Relaxed crystal structures

BiZnVO5 (P21/c), relaxed in HSE06:
{"group": "P2_1/c", "cell": {"a": 5.262, "b": 11.801, "c": 7.892, "beta": 111.74}, "sites": [["Bi", "4e", 0.0687, 0.0917, 0.1832], ["Zn", "4e", 0.4582, 0.0878, 0.8365], ["V", "4e", 0.174, 0.6499, 0.9613], ["O", "4e", 0.1609, 0.1736, 0.6463], ["O", "4e", 0.2287, 0.5792, 0.1588], ["O", "4e", 0.237, 0.0219, 0.9802], ["O", "4e", 0.2909, 0.5689, 0.8214], ["O", "4e", 0.3108, 0.7173, 0.502]]}
